Relaxed structures from a DFT study of B on Si's site in Si3N4 (P63/m)

They can include metastable forms and reference structures, such as a clean host or a free molecule. Learned potentials proposed many of the starting structures, and made any amorphous part.

A periodic cell (BN96Si71, net moment 1 μB), relaxed in HSE06:
168
Lattice="0 -13.1593 0 11.3963 -6.5797 0 -3.7988 6.5797 11.6104" pbc="T T T"
N 8.652 -15.33 0.72
Si 5.394 -14.667 0.718
Si 10.027 -14.275 0.722
N 5.198 -12.942 0.722
N 1.378 -11.231 0.726
N 8.975 -11.182 0.725
Si -0.171 -10.514 0.727
Si 7.386 -10.483 0.725
N 7.607 -8.77 0.729
N 0.116 -8.726 0.725
N 4.835 -8.748 0.725
Si 9.2 -8.107 0.733
B 1.693 -8.008 0.725
Si 6.227 -7.73 0.727
N 1.427 -6.461 0.724
N 9.022 -6.379 0.73
N 5.185 -4.602 0.726
Si 3.595 -3.91 0.724
N 1.026 -2.169 0.731
N 3.808 -2.193 0.721
Si 2.43 -1.151 0.727
Si 3.96 -9.21 2.141
N 2.386 -8.492 2.055
Si 1.393 -5.468 2.144
N 10.387 -17.553 2.166
Si 7.82 -15.825 2.171
N 6.239 -15.115 2.168
N 2.405 -13.365 2.183
N 9.99 -13.353 2.173
Si 5.171 -11.989 2.175
Si 2.221 -11.642 2.18
Si 9.818 -11.622 2.173
N 6.584 -10.986 2.177
N 3.794 -10.943 2.176
N 10.03 -8.559 2.19
N 6.205 -6.777 2.176
Si 8.984 -5.427 2.176
Si 6.017 -5.056 2.176
N 0.019 -4.397 2.164
N 2.785 -4.416 2.169
N 7.61 -4.38 2.174
Si 0.225 -2.681 2.183
N -0.004 -8.771 3.529
Si 1.601 -8.085 3.54
N 8.618 -15.328 3.628
Si 5.394 -14.673 3.622
Si 10.012 -14.305 3.619
N 5.204 -12.948 3.626
N 1.374 -11.194 3.627
N 8.976 -11.186 3.626
Si -0.204 -10.492 3.621
Si 7.387 -10.485 3.627
N 7.593 -8.77 3.638
N 4.789 -8.731 3.603
Si 9.189 -8.102 3.641
Si 6.207 -7.732 3.621
N 1.402 -6.372 3.619
N 9.022 -6.373 3.629
N 5.179 -4.608 3.626
Si 3.589 -3.911 3.62
N 1.021 -2.172 3.64
N 3.806 -2.195 3.623
Si 2.426 -1.155 3.633
N 2.406 -8.551 5.028
Si 5.178 -12.002 5.08
Si 2.211 -11.641 5.081
N 3.799 -10.962 5.078
N 6.581 -10.981 5.082
Si 3.996 -9.244 5.055
N -1.402 -6.784 5.072
N 6.193 -6.784 5.077
Si 1.381 -5.425 5.066
Si 8.982 -5.427 5.084
Si -1.586 -5.057 5.077
Si 6.01 -5.06 5.078
N 0.002 -4.383 5.079
N 2.784 -4.406 5.074
N 7.602 -4.386 5.079
Si 0.209 -2.668 5.092
Si 7.809 -2.671 5.079
N -1.379 -1.97 5.103
N 6.227 -1.963 5.077
N 2.394 -0.205 5.085
N -1.015 2.182 5.074
N 8.616 -15.329 6.53
N 5.212 -12.95 6.534
N 1.375 -11.191 6.532
N 8.97 -11.194 6.53
Si -0.208 -10.487 6.53
Si 7.388 -10.487 6.535
N -0.001 -8.772 6.498
N 4.806 -8.745 6.512
Si 1.591 -8.095 6.495
Si -1.379 -7.731 6.525
Si 6.212 -7.732 6.528
N 1.41 -6.372 6.519
N 9.013 -6.372 6.539
N 5.175 -4.611 6.53
Si 3.589 -3.907 6.527
N 1.007 -2.165 6.549
N 3.798 -2.192 6.53
Si 5.389 -1.517 6.531
Si 2.416 -1.153 6.539
N 7.594 -8.771 6.563
Si 9.187 -8.097 6.566
Si 5.18 -12.004 7.987
N 3.801 -10.964 7.983
N 6.581 -10.976 7.991
Si 4.005 -9.248 7.967
N 2.422 -8.543 7.959
N -1.403 -6.785 7.978
N 6.194 -6.785 7.983
Si 1.38 -5.425 7.974
Si -1.587 -5.061 7.981
Si 6.012 -5.057 7.982
N 0.001 -4.384 7.982
N 2.783 -4.405 7.98
N 7.601 -4.384 7.985
Si 0.198 -2.665 8.006
Si 7.811 -2.67 7.985
N -1.394 -1.974 8.033
N 6.225 -1.967 7.984
N 2.393 -0.204 7.989
Si -2.416 1.154 7.993
Si 2.211 1.519 7.985
N -1.014 2.175 7.983
Si 7.393 -10.492 9.443
N 0.007 -8.775 9.425
N 4.816 -8.747 9.421
Si 1.596 -8.093 9.421
Si -1.371 -7.735 9.431
Si 6.211 -7.725 9.436
N 1.405 -6.369 9.429
N -2.425 -4.615 9.435
N 5.178 -4.605 9.434
Si 3.589 -3.906 9.433
N 3.795 -2.19 9.435
Si 5.39 -1.521 9.439
Si 2.408 -1.152 9.444
N -2.395 0.208 9.44
N 5.221 0.208 9.441
N 1.38 1.973 9.436
Si -0.21 2.668 9.439
N -2.774 4.406 9.435
N 7.592 -8.771 9.532
N 0.99 -2.151 9.458
Si -2.198 -1.506 9.521
Si 5.184 -12.006 10.893
N 3.811 -10.959 10.888
N 6.588 -10.973 10.899
Si 4.021 -9.245 10.879
N 2.439 -8.535 10.878
N -1.393 -6.786 10.881
N 6.191 -6.773 10.882
Si 1.372 -5.41 10.88
Si -1.578 -5.063 10.883
Si 6.019 -5.042 10.886
N -0.005 -4.363 10.884
N 2.786 -4.408 10.883
N 7.617 -4.397 10.9
Si 7.823 -2.682 10.89
Si 0.162 -2.631 10.92
N 6.233 -1.979 10.888
N 2.406 -0.197 10.889
Si -2.405 1.112 10.916
Si 2.218 1.524 10.886
N -1.013 2.164 10.889
N -1.413 -1.913 11.006

A periodic cell (BN96Si71, charge -1), relaxed in HSE06:
168
Lattice="0 -13.1593 0 11.3963 -6.5797 0 -3.7988 6.5797 11.6104" pbc="T T T"
N 8.669 -15.33 0.722
Si 5.393 -14.671 0.72
Si 10.114 -14.317 0.724
N 5.193 -12.945 0.723
N 1.364 -11.227 0.728
N 8.972 -11.188 0.725
Si 7.386 -10.488 0.725
Si -0.167 -10.419 0.728
N 7.601 -8.772 0.727
N 0.117 -8.727 0.726
N 4.819 -8.747 0.726
B 1.579 -8.079 0.726
Si 9.194 -8.102 0.732
Si 6.215 -7.735 0.727
N 1.402 -6.474 0.726
N 9.022 -6.375 0.73
N 5.185 -4.602 0.726
Si 3.589 -3.916 0.726
N 1.023 -2.174 0.731
N 3.804 -2.197 0.725
Si 2.425 -1.152 0.728
Si 3.937 -9.206 2.143
N 2.365 -8.513 2.071
Si 1.383 -5.486 2.14
N 10.387 -17.541 2.169
Si 7.834 -15.821 2.165
N 6.241 -15.118 2.168
N 2.4 -13.365 2.183
N 9.994 -13.362 2.179
Si 5.162 -11.988 2.174
Si 2.205 -11.636 2.175
Si 9.814 -11.643 2.174
N 6.58 -10.99 2.176
N 3.787 -10.945 2.178
N 10.027 -8.558 2.187
N 6.198 -6.778 2.175
Si 8.999 -5.416 2.175
Si 6.02 -5.055 2.175
N 0.013 -4.402 2.168
N 2.779 -4.425 2.169
N 7.611 -4.38 2.176
Si 0.219 -2.689 2.182
N 8.615 -15.326 3.631
Si 5.393 -14.677 3.619
Si 10.021 -14.308 3.626
N 5.199 -12.952 3.624
N 1.365 -11.199 3.632
N 8.972 -11.187 3.627
Si -0.214 -10.481 3.628
Si 7.385 -10.488 3.625
N -0.009 -8.773 3.637
N 7.589 -8.771 3.63
N 4.785 -8.736 3.605
Si 1.585 -8.103 3.551
Si 9.185 -8.1 3.637
Si 6.2 -7.735 3.619
N 1.4 -6.38 3.623
N 9.017 -6.372 3.628
N 5.176 -4.608 3.624
Si 3.583 -3.916 3.617
N 1.019 -2.176 3.637
N 3.802 -2.199 3.623
Si 2.423 -1.156 3.631
N 2.409 -8.552 5.042
Si 5.173 -12.005 5.078
Si 2.205 -11.641 5.079
N 3.795 -10.966 5.08
N 6.577 -10.988 5.078
Si 3.993 -9.246 5.058
N -1.413 -6.781 5.082
N 6.185 -6.785 5.074
Si 1.375 -5.432 5.064
Si 8.978 -5.43 5.085
Si -1.592 -5.059 5.08
Si 6.007 -5.061 5.076
N -0.002 -4.385 5.081
N 2.779 -4.41 5.074
N 7.598 -4.388 5.081
Si 0.207 -2.671 5.09
Si 7.809 -2.672 5.077
N -1.38 -1.969 5.097
N 6.224 -1.966 5.077
N 2.39 -0.208 5.085
N -1.02 2.172 5.084
N 8.612 -15.331 6.532
N 5.204 -12.955 6.532
N 1.37 -11.193 6.534
N 8.966 -11.191 6.532
Si -0.215 -10.489 6.535
Si 7.382 -10.487 6.532
N -0.005 -8.775 6.533
N 4.806 -8.751 6.516
N 7.59 -8.773 6.531
Si 1.587 -8.101 6.503
Si -1.381 -7.732 6.531
Si 6.211 -7.733 6.525
N 1.406 -6.376 6.522
N 9.003 -6.377 6.54
N 5.171 -4.608 6.528
Si 3.584 -3.91 6.526
N 1.008 -2.17 6.546
N 3.794 -2.194 6.53
Si 5.386 -1.52 6.53
Si 2.413 -1.155 6.538
Si 9.183 -8.102 6.56
Si 5.178 -12.007 7.987
N 3.798 -10.967 7.982
N 6.576 -10.986 7.984
Si 4.006 -9.25 7.973
N 2.422 -8.546 7.967
N -1.408 -6.786 7.984
N 6.182 -6.782 7.975
Si 1.374 -5.428 7.976
Si -1.594 -5.06 7.986
Si 6.006 -5.059 7.981
N -0.003 -4.386 7.981
N 2.779 -4.408 7.98
N 7.596 -4.386 7.984
Si 0.195 -2.666 8.004
Si 7.808 -2.673 7.986
N -1.39 -1.973 8.021
N 6.221 -1.968 7.984
N 2.389 -0.206 7.989
Si -2.422 1.146 7.998
Si 2.207 1.518 7.986
N -1.019 2.169 7.988
Si 7.384 -10.48 9.439
N 0.004 -8.779 9.438
N 7.588 -8.772 9.427
N 4.814 -8.746 9.422
Si 1.595 -8.098 9.428
Si -1.374 -7.735 9.437
Si 6.221 -7.729 9.431
N 1.402 -6.372 9.431
N -2.433 -4.618 9.434
N 5.174 -4.607 9.434
Si 3.586 -3.909 9.434
N 3.791 -2.192 9.434
Si 5.387 -1.52 9.44
Si 2.402 -1.156 9.445
N -2.399 0.2 9.439
N 5.218 0.208 9.442
N 1.377 1.971 9.438
Si -0.216 2.663 9.445
N -2.778 4.403 9.436
N 0.986 -2.156 9.457
Si -2.215 -1.523 9.512
Si 5.199 -11.995 10.895
N 3.812 -10.959 10.888
N 6.588 -10.961 10.898
Si 4.035 -9.241 10.889
N 2.441 -8.538 10.883
N -1.399 -6.785 10.884
N 6.195 -6.783 10.879
Si 1.363 -5.409 10.882
Si -1.594 -5.056 10.891
Si 6.016 -5.064 10.887
N -0.011 -4.366 10.883
N 2.782 -4.411 10.883
N 7.611 -4.402 10.896
Si 7.818 -2.69 10.891
Si 0.138 -2.627 10.919
N 6.229 -1.978 10.888
N 2.4 -0.199 10.889
Si -2.416 1.094 10.923
Si 2.222 1.525 10.887
N -1.02 2.155 10.893
N -1.434 -1.933 10.992

A periodic cell (BN96Si71, net moment 1 μB), relaxed in DD-r2SCAN (24.8% exact exchange):
168
Lattice="0 -13.1054 0 11.3496 -6.5527 0 -3.7832 6.5527 11.5686" pbc="T T T"
N 8.604 -15.27 0.718
Si 5.366 -14.607 0.716
Si 9.968 -14.217 0.72
N 5.174 -12.89 0.72
N 1.371 -11.187 0.724
N 8.937 -11.141 0.722
Si -0.175 -10.483 0.725
Si 7.355 -10.443 0.722
N 0.1 -8.696 0.723
N 4.81 -8.716 0.723
N 7.573 -8.737 0.727
Si 9.158 -8.073 0.73
B 1.699 -7.968 0.723
Si 6.197 -7.703 0.724
N 1.421 -6.431 0.722
N 8.98 -6.352 0.727
N 5.162 -4.587 0.723
Si 3.578 -3.897 0.722
N 1.016 -2.164 0.728
N 3.788 -2.186 0.719
Si 2.414 -1.151 0.725
Si 3.941 -9.176 2.134
N 2.375 -8.457 2.051
Si 1.386 -5.444 2.138
N 10.342 -17.484 2.159
Si 7.779 -15.763 2.165
N 6.206 -15.055 2.161
N 2.391 -13.315 2.175
N 9.945 -13.304 2.166
Si 5.148 -11.94 2.167
Si 2.209 -11.599 2.173
Si 9.775 -11.58 2.166
N 3.775 -10.901 2.168
N 6.556 -10.942 2.169
N 9.984 -8.524 2.182
N 6.176 -6.754 2.168
Si 8.943 -5.405 2.169
Si 5.988 -5.041 2.168
N 0.015 -4.381 2.157
N 2.772 -4.398 2.162
N 7.574 -4.365 2.166
Si 0.217 -2.672 2.175
N -0.007 -8.738 3.518
Si 1.588 -8.052 3.529
N 8.577 -15.27 3.614
Si 5.366 -14.612 3.61
Si 9.967 -14.252 3.607
N 5.179 -12.895 3.613
N 1.367 -11.151 3.615
N 8.937 -11.143 3.613
Si -0.204 -10.45 3.609
Si 7.356 -10.445 3.615
N 4.766 -8.7 3.592
N 7.559 -8.736 3.624
Si 9.147 -8.068 3.628
Si 6.177 -7.705 3.609
N 1.392 -6.346 3.607
N 8.98 -6.347 3.617
N 5.156 -4.593 3.613
Si 3.573 -3.898 3.607
N 1.011 -2.167 3.626
N 3.786 -2.188 3.611
Si 2.41 -1.155 3.62
Si 3.974 -9.208 5.037
N 2.391 -8.518 5.01
Si 1.373 -5.403 5.048
Si 5.154 -11.953 5.062
Si 2.199 -11.598 5.063
N 3.779 -10.92 5.06
N 6.552 -10.938 5.063
N -1.4 -6.762 5.054
N 6.164 -6.761 5.059
Si 8.943 -5.405 5.066
Si -1.583 -5.041 5.059
Si 5.983 -5.044 5.06
N -0.002 -4.368 5.061
N 2.77 -4.389 5.056
N 7.567 -4.371 5.061
Si 0.202 -2.659 5.074
Si 7.771 -2.662 5.061
N -1.379 -1.963 5.084
N 6.195 -1.957 5.059
N 2.38 -0.209 5.067
N -1.013 2.172 5.056
N 8.575 -15.27 6.507
N 5.186 -12.897 6.511
N 8.931 -11.152 6.507
N 1.367 -11.148 6.509
Si -0.209 -10.447 6.507
Si 7.356 -10.446 6.511
N -0.004 -8.738 6.478
N 4.781 -8.713 6.49
N 7.559 -8.738 6.538
Si 1.58 -8.062 6.472
Si 9.145 -8.064 6.542
Si -1.379 -7.704 6.502
Si 6.182 -7.705 6.504
N 1.4 -6.346 6.496
N 8.972 -6.346 6.515
N 5.152 -4.596 6.507
Si 3.573 -3.894 6.504
N 0.998 -2.16 6.525
N 3.779 -2.185 6.506
Si 5.363 -1.51 6.508
Si 2.401 -1.152 6.515
Si 3.983 -9.212 7.939
N 2.407 -8.51 7.931
N -1.401 -6.762 7.95
Si 1.372 -5.403 7.946
Si 5.157 -11.955 7.958
N 3.782 -10.921 7.954
N 6.552 -10.932 7.962
N 6.165 -6.762 7.954
Si -1.583 -5.045 7.953
Si 5.984 -5.042 7.953
N -0.003 -4.368 7.953
N 2.77 -4.388 7.951
N 7.566 -4.369 7.956
Si 0.192 -2.656 7.977
Si 7.772 -2.661 7.956
N -1.393 -1.967 8.004
N 6.194 -1.96 7.955
N 2.38 -0.207 7.96
Si -2.409 1.149 7.965
Si 2.199 1.508 7.956
N -1.012 2.165 7.954
Si 7.362 -10.45 9.408
N 0.003 -8.741 9.392
N 4.79 -8.715 9.388
Si 1.583 -8.06 9.387
Si -1.371 -7.707 9.397
Si 6.182 -7.7 9.401
N 1.396 -6.343 9.395
N -2.417 -4.599 9.401
N 5.155 -4.59 9.4
Si 3.573 -3.893 9.399
N 3.776 -2.183 9.401
N 0.982 -2.148 9.423
Si 5.364 -1.515 9.405
Si 2.394 -1.152 9.409
N -2.389 0.207 9.406
N 5.195 0.207 9.407
N 1.372 1.961 9.402
Si -0.21 2.655 9.405
N -2.769 4.384 9.401
N 7.558 -8.737 9.497
Si -2.195 -1.5 9.486
N 3.79 -10.917 10.849
Si 3.995 -9.21 10.839
N 2.421 -8.502 10.838
N -1.392 -6.763 10.842
N 6.161 -6.751 10.843
Si 1.365 -5.388 10.841
Si -1.574 -5.047 10.843
Si 5.992 -5.027 10.846
N 2.773 -4.39 10.844
N -0.008 -4.349 10.845
N 6.202 -1.971 10.848
N 2.393 -0.201 10.85
Si 2.205 1.512 10.847
N -1.011 2.155 10.85
Si 5.16 -11.957 10.853
N 6.558 -10.931 10.859
N 7.582 -4.382 10.86
Si 7.785 -2.672 10.851
Si 0.158 -2.623 10.88
Si -2.397 1.108 10.875
N -1.409 -1.905 10.963

A periodic cell (BN96Si71, charge -1), relaxed in DD-r2SCAN (24.8% exact exchange):
168
Lattice="0 -13.1054 0 11.3496 -6.5527 0 -3.7832 6.5527 11.5686" pbc="T T T"
N 8.628 -15.268 0.719
Si 5.369 -14.609 0.718
Si 10.068 -14.26 0.721
N 5.172 -12.89 0.72
N 1.361 -11.181 0.725
N 8.937 -11.144 0.722
Si -0.165 -10.379 0.725
Si 7.358 -10.445 0.722
N 0.111 -8.693 0.723
N 4.798 -8.713 0.723
N 7.569 -8.736 0.724
Si 9.155 -8.066 0.729
B 1.57 -8.045 0.723
Si 6.187 -7.706 0.724
N 1.397 -6.442 0.723
N 8.984 -6.347 0.727
N 5.165 -4.584 0.723
Si 3.576 -3.901 0.723
N 1.016 -2.167 0.728
N 3.788 -2.188 0.722
Si 2.413 -1.15 0.725
Si 3.92 -9.169 2.136
N 2.355 -8.479 2.068
Si 1.379 -5.461 2.133
N 10.346 -17.47 2.162
Si 7.798 -15.756 2.157
N 6.212 -15.055 2.16
N 2.389 -13.313 2.175
N 9.953 -13.31 2.171
Si 5.143 -11.938 2.166
Si 2.196 -11.591 2.167
Si 9.774 -11.598 2.166
N 3.772 -10.902 2.17
N 6.555 -10.944 2.168
N 9.984 -8.522 2.179
N 6.173 -6.753 2.167
Si 8.962 -5.392 2.167
Si 5.996 -5.037 2.167
N 0.012 -4.383 2.161
N 2.769 -4.405 2.162
N 7.579 -4.362 2.168
Si 0.215 -2.678 2.174
Si 1.577 -8.067 3.539
N 8.578 -15.265 3.618
Si 5.369 -14.615 3.606
Si 9.978 -14.252 3.613
N 5.178 -12.897 3.611
N 1.362 -11.154 3.618
N 8.937 -11.143 3.614
Si -0.21 -10.438 3.614
Si 7.357 -10.445 3.612
N -0.009 -8.737 3.623
N 4.765 -8.702 3.593
N 7.558 -8.735 3.617
Si 9.147 -8.064 3.623
Si 6.174 -7.706 3.606
N 1.394 -6.351 3.61
N 8.979 -6.344 3.615
N 5.156 -4.59 3.611
Si 3.571 -3.901 3.604
N 1.012 -2.168 3.624
N 3.786 -2.19 3.61
Si 2.41 -1.153 3.617
Si 3.974 -9.208 5.04
N 2.397 -8.516 5.025
Si 1.371 -5.408 5.046
Si 5.153 -11.954 5.06
Si 2.196 -11.596 5.061
N 3.779 -10.921 5.061
N 6.552 -10.942 5.06
N -1.407 -6.756 5.064
N 6.159 -6.76 5.055
Si 8.943 -5.406 5.066
Si -1.585 -5.041 5.061
Si 5.982 -5.043 5.058
N -0.003 -4.368 5.062
N 2.769 -4.391 5.056
N 7.566 -4.37 5.062
Si 0.203 -2.66 5.071
Si 7.774 -2.661 5.059
N -1.376 -1.96 5.078
N 6.195 -1.958 5.059
N 2.38 -0.209 5.066
N -1.015 2.165 5.065
N 8.574 -15.27 6.509
N 5.182 -12.9 6.509
N 1.366 -11.149 6.51
N 8.931 -11.147 6.509
Si -0.212 -10.446 6.512
Si 7.354 -10.445 6.509
N -0.005 -8.739 6.509
N 4.785 -8.717 6.493
N 7.559 -8.738 6.508
Si 1.579 -8.065 6.48
Si 9.144 -8.066 6.536
Si -1.377 -7.703 6.507
Si 6.183 -7.704 6.502
N 1.399 -6.347 6.499
N 8.965 -6.348 6.516
N 5.151 -4.591 6.504
Si 3.571 -3.894 6.502
N 1.002 -2.163 6.522
N 3.779 -2.186 6.506
Si 5.363 -1.511 6.507
Si 2.401 -1.152 6.514
Si 3.987 -9.212 7.945
N 2.409 -8.51 7.938
N 6.156 -6.757 7.946
Si 1.37 -5.404 7.947
Si 5.158 -11.956 7.958
N 3.782 -10.922 7.953
N 6.551 -10.94 7.955
N -1.403 -6.761 7.955
Si -1.587 -5.042 7.957
Si 5.982 -5.041 7.952
N -0.003 -4.368 7.952
N 2.769 -4.389 7.951
N 7.564 -4.368 7.954
Si 0.191 -2.655 7.975
Si 7.773 -2.662 7.957
N -1.386 -1.964 7.99
N 6.193 -1.96 7.955
N 2.379 -0.208 7.96
Si -2.411 1.144 7.969
Si 2.199 1.509 7.957
N -1.014 2.162 7.959
Si 7.356 -10.438 9.405
N 0.003 -8.743 9.404
N 4.792 -8.712 9.388
N 7.556 -8.737 9.392
Si 1.587 -8.062 9.394
Si -1.371 -7.705 9.403
Si 6.193 -7.7 9.397
N 1.396 -6.344 9.397
N -2.422 -4.6 9.4
N 5.154 -4.59 9.399
Si 3.574 -3.893 9.4
N 3.775 -2.183 9.4
N 0.982 -2.149 9.422
Si 5.363 -1.511 9.406
Si 2.391 -1.153 9.41
N -2.39 0.201 9.404
N 5.195 0.209 9.408
N 1.373 1.961 9.403
Si -0.213 2.652 9.41
N -2.769 4.384 9.402
Si -2.207 -1.514 9.476
N 3.796 -10.915 10.848
Si 4.014 -9.203 10.849
N 2.428 -8.503 10.843
N -1.394 -6.76 10.845
N 6.169 -6.757 10.84
Si 1.36 -5.386 10.842
Si 5.991 -5.046 10.847
N 2.772 -4.391 10.844
N -0.011 -4.349 10.844
N 6.201 -1.969 10.848
N 2.39 -0.201 10.849
Si 2.213 1.516 10.848
Si 5.179 -11.944 10.855
N 6.563 -10.917 10.858
Si -1.587 -5.038 10.851
N 7.579 -4.384 10.856
Si 7.782 -2.678 10.851
Si 0.137 -2.617 10.879
N -1.428 -1.926 10.947
Si -2.404 1.092 10.882
N -1.014 2.148 10.853

A periodic cell (BN96Si71, net moment 1 μB), relaxed in r2SCAN:
168
Lattice="0 -13.173 0 11.4081 -6.5865 0 -3.8027 6.5865 11.6245" pbc="T T T"
N 8.658 -15.349 0.721
Si 5.395 -14.682 0.72
Si 10.047 -14.302 0.723
N 5.201 -12.957 0.724
N 1.377 -11.242 0.727
N 8.982 -11.198 0.726
Si -0.17 -10.51 0.728
Si 7.393 -10.497 0.726
N 4.832 -8.759 0.726
N 7.61 -8.782 0.731
N 0.112 -8.738 0.726
Si 9.204 -8.114 0.734
B 1.668 -8.028 0.726
Si 6.227 -7.743 0.728
N 1.422 -6.468 0.725
N 9.028 -6.385 0.73
N 5.189 -4.61 0.727
Si 3.597 -3.918 0.725
N 1.022 -2.174 0.732
N 3.808 -2.198 0.722
Si 2.426 -1.157 0.728
Si 3.957 -9.222 2.144
N 2.381 -8.507 2.062
Si 1.392 -5.475 2.146
N 10.397 -17.571 2.168
Si 7.824 -15.843 2.172
N 6.241 -15.132 2.171
N 2.402 -13.383 2.185
N 9.998 -13.372 2.176
Si 5.175 -12.002 2.178
Si 2.219 -11.659 2.181
Si 9.825 -11.642 2.176
N 3.794 -10.958 2.178
N 6.589 -10.999 2.18
N 10.035 -8.568 2.192
N 6.207 -6.788 2.179
Si 8.994 -5.431 2.178
Si 6.021 -5.065 2.178
N 0.015 -4.404 2.168
N 2.786 -4.423 2.172
N 7.615 -4.387 2.177
Si 0.218 -2.686 2.186
Si 1.598 -8.094 3.547
N 8.621 -15.347 3.632
Si 5.395 -14.688 3.626
Si 10.015 -14.322 3.624
N 5.207 -12.962 3.63
N 1.374 -11.209 3.632
N 8.982 -11.201 3.63
Si -0.206 -10.508 3.626
Si 7.394 -10.499 3.632
N -0.009 -8.782 3.551
N 7.597 -8.781 3.643
N 4.788 -8.743 3.608
Si 9.194 -8.109 3.645
Si 6.208 -7.744 3.626
N 1.401 -6.38 3.624
N 9.027 -6.379 3.633
N 5.182 -4.616 3.63
Si 3.591 -3.918 3.624
N 1.016 -2.177 3.644
N 3.806 -2.2 3.627
Si 2.423 -1.161 3.637
N 2.405 -8.561 5.037
Si 5.181 -12.015 5.086
Si 2.211 -11.658 5.087
N 3.799 -10.976 5.084
N 6.585 -10.994 5.088
Si 3.995 -9.256 5.062
N -1.409 -6.795 5.079
N 6.195 -6.796 5.083
Si 1.38 -5.431 5.072
Si 8.988 -5.433 5.09
Si -1.591 -5.066 5.084
Si 6.013 -5.07 5.084
N -0.002 -4.39 5.085
N 2.785 -4.413 5.08
N 7.606 -4.393 5.086
Si 0.204 -2.673 5.098
Si 7.81 -2.675 5.086
N -1.386 -1.973 5.108
N 6.228 -1.967 5.083
N 2.392 -0.21 5.091
N -1.018 2.181 5.081
N 8.619 -15.349 6.539
N 5.213 -12.964 6.542
N 1.374 -11.206 6.54
N 8.977 -11.209 6.538
Si -0.21 -10.502 6.539
Si 7.394 -10.501 6.543
N -0.004 -8.784 6.508
N 4.806 -8.758 6.521
Si 1.588 -8.103 6.505
Si -1.387 -7.743 6.534
Si 6.213 -7.744 6.536
N 1.408 -6.379 6.527
N 9.018 -6.38 6.547
N 5.178 -4.619 6.538
Si 3.591 -3.914 6.535
N 3.798 -2.196 6.538
Si 5.39 -1.518 6.539
Si 2.414 -1.158 6.547
N 7.598 -8.783 6.571
Si 9.193 -8.105 6.572
N 1.004 -2.171 6.557
Si 5.183 -12.017 7.997
N 3.801 -10.978 7.992
N 6.586 -10.99 8.001
Si 4.003 -9.26 7.978
N 2.42 -8.553 7.97
N -1.409 -6.797 7.988
N 6.195 -6.795 7.992
Si 1.379 -5.431 7.985
Si -1.591 -5.071 7.991
Si 6.015 -5.066 7.992
N -0.003 -4.391 7.991
N 2.784 -4.411 7.99
N 7.605 -4.391 7.995
Si 0.193 -2.67 8.015
Si 7.813 -2.674 7.995
N -1.399 -1.977 8.041
N 6.226 -1.97 7.994
N 2.392 -0.208 7.999
Si -2.421 1.155 8.003
Si 2.21 1.516 7.995
N -1.017 2.175 7.993
N 0.003 -8.787 9.437
N 4.815 -8.759 9.433
Si 1.593 -8.102 9.434
Si -1.378 -7.747 9.444
Si 6.21 -7.736 9.447
N 1.404 -6.376 9.441
N -2.43 -4.624 9.446
N 5.181 -4.614 9.446
Si 3.591 -3.912 9.445
N 3.795 -2.194 9.447
N 1.379 1.971 9.448
N -2.783 4.408 9.447
Si 7.399 -10.507 9.454
N 7.596 -8.782 9.527
N 0.985 -2.157 9.469
Si -2.205 -1.508 9.53
Si 5.392 -1.522 9.451
Si 2.406 -1.157 9.455
N -2.4 0.207 9.451
N 5.223 0.209 9.453
Si -0.211 2.668 9.451
Si 5.191 -12.017 10.907
N 3.812 -10.973 10.901
N 6.594 -10.984 10.913
Si 4.02 -9.256 10.895
N 2.437 -8.546 10.892
N -1.399 -6.797 10.895
N 6.195 -6.786 10.895
Si 1.372 -5.416 10.894
Si -1.584 -5.072 10.898
Si 6.022 -5.055 10.9
N -0.008 -4.371 10.897
N 2.787 -4.413 10.897
N 7.621 -4.404 10.912
Si 7.824 -2.686 10.903
Si 0.155 -2.636 10.933
N 6.234 -1.981 10.901
N 2.404 -0.202 10.902
Si -2.41 1.111 10.93
Si 2.218 1.521 10.9
N -1.016 2.164 10.903
N -1.422 -1.921 11.015
